Relaxed crystal structures

Mo3Al2Si4 (C222), relaxed in r2SCAN:
{"group": "C222", "cell": {"a": 4.704, "b": 8.135, "c": 6.54}, "sites": [["Mo", "2b", 0.5, 0, 0], ["Mo", "4k", 0.25, 0.25, 0.3496], ["Al", "4g", 0, 0.1669, 0], ["Si", "8l", 0.2418, 0.9228, 0.3299]]}

W2MoAl2Si4 (C222), relaxed in r2SCAN:
{"group": "C222", "cell": {"a": 4.696, "b": 8.14, "c": 6.551}, "sites": [["Mo", "2b", 0.5, 0, 0], ["W", "4k", 0.25, 0.25, 0.3511], ["Al", "4g", 0, 0.1667, 0], ["Si", "8l", 0.2408, 0.9236, 0.329]]}

Mo3AlGe5 (C2), relaxed in r2SCAN:
{"group": "C2", "cell": {"a": 4.813, "b": 8.337, "c": 6.712, "beta": 89.59}, "sites": [["Mo", "2a", 0, 0.5, 0], ["Mo", "4c", 0.2506, 0.2516, 0.3395], ["Al", "2a", 0, 0.1664, 0], ["Ge", "2a", 0, 0.8306, 0], ["Ge", "4c", 0.2485, 0.9189, 0.3311], ["Ge", "4c", 0.757, 0.0837, 0.3292]]}

Mo3AlGe3Si2 (P1), relaxed in r2SCAN:
{"group": "P1", "cell": {"a": 4.74, "b": 4.747, "c": 6.645, "alpha": 89.78, "beta": 89.92, "gamma": 119.91}, "sites": [["Mo", "1a", 0.5, 0, 0], ["Mo", "1a", 0.5014, 0.4986, 0.3329], ["Mo", "1a", -0.0001, 0.5011, 0.6838], ["Si", "1a", 0.1607, 0.3234, 0.0085], ["Si", "1a", 0.8352, 0.6721, 0.0078], ["Ge", "1a", 0.1659, 0.8269, 0.335], ["Al", "1a", 0.8382, 0.1659, 0.3367], ["Ge", "1a", 0.6753, 0.8369, 0.6709], ["Ge", "1a", 0.3287, 0.1682, 0.6721]]}
